Relaxed crystal structures

Mg2Sn (Fm-3m), relaxed in r2SCANh:
{"group": "Fm-3m", "cell": {"a": 6.749}, "sites": [["Sn", "4a", 0, 0, 0], ["Mg", "8c", 0.25, 0.25, 0.25]]}

InSn7As2 (P1), relaxed in r2SCAN+rVV10:
{"group": "P1", "cell": {"a": 7.775, "b": 7.801, "c": 6.471, "alpha": 113.46, "beta": 66.3, "gamma": 99.64}, "sites": [["In", "1a", 0.2089, 0.6045, 0.2242], ["Sn", "1a", 0.1123, 0.3003, 0.8688], ["Sn", "1a", 0.2935, 0.8951, 0.04], ["Sn", "1a", 0.3931, 0.2078, 0.3908], ["Sn", "1a", 0.6048, 0.8025, 0.5933], ["Sn", "1a", 0.7089, 0.11, 0.4363], ["Sn", "1a", 0.7944, 0.3969, 0.8288], ["Sn", "1a", 0.9041, 0.7019, 0.6692], ["As", "1a", 0, 0, 0], ["As", "1a", 0.506, 0.5076, 0.2627]]}

InSn3As (Cc), relaxed in r2SCAN+rVV10:
{"group": "Cc", "cell": {"a": 14.175, "b": 6.417, "c": 10.028, "beta": 134.91}, "sites": [["In", "4a", 0, 0.1039, 0], ["Sn", "4a", 0.1016, 0.3966, 0.2876], ["Sn", "4a", 0.2019, 0.1476, 0.5967], ["Sn", "4a", 0.3962, 0.1405, 0.1948], ["As", "4a", 0.3017, 0.3684, 0.8983]]}

SnAs (Pnnm), relaxed in r2SCAN+rVV10:
{"group": "Pnnm", "cell": {"a": 4.639, "b": 10.842, "c": 4.092}, "sites": [["Sn", "4g", 0.1053, 0.1278, 0], ["As", "4g", -0.024, 0.3709, 0]]}

Sn11As4 (F-43m), relaxed in r2SCAN+rVV10:
{"group": "F-43m", "cell": {"a": 12.514}, "sites": [["Sn", "4b", 0.5, 0.5, 0.5], ["Sn", "16e", 0.6258, 0.6258, 0.6258], ["Sn", "24g", 0.0163, 0.25, 0.25], ["As", "16e", 0.1172, 0.1172, 0.1172]]}
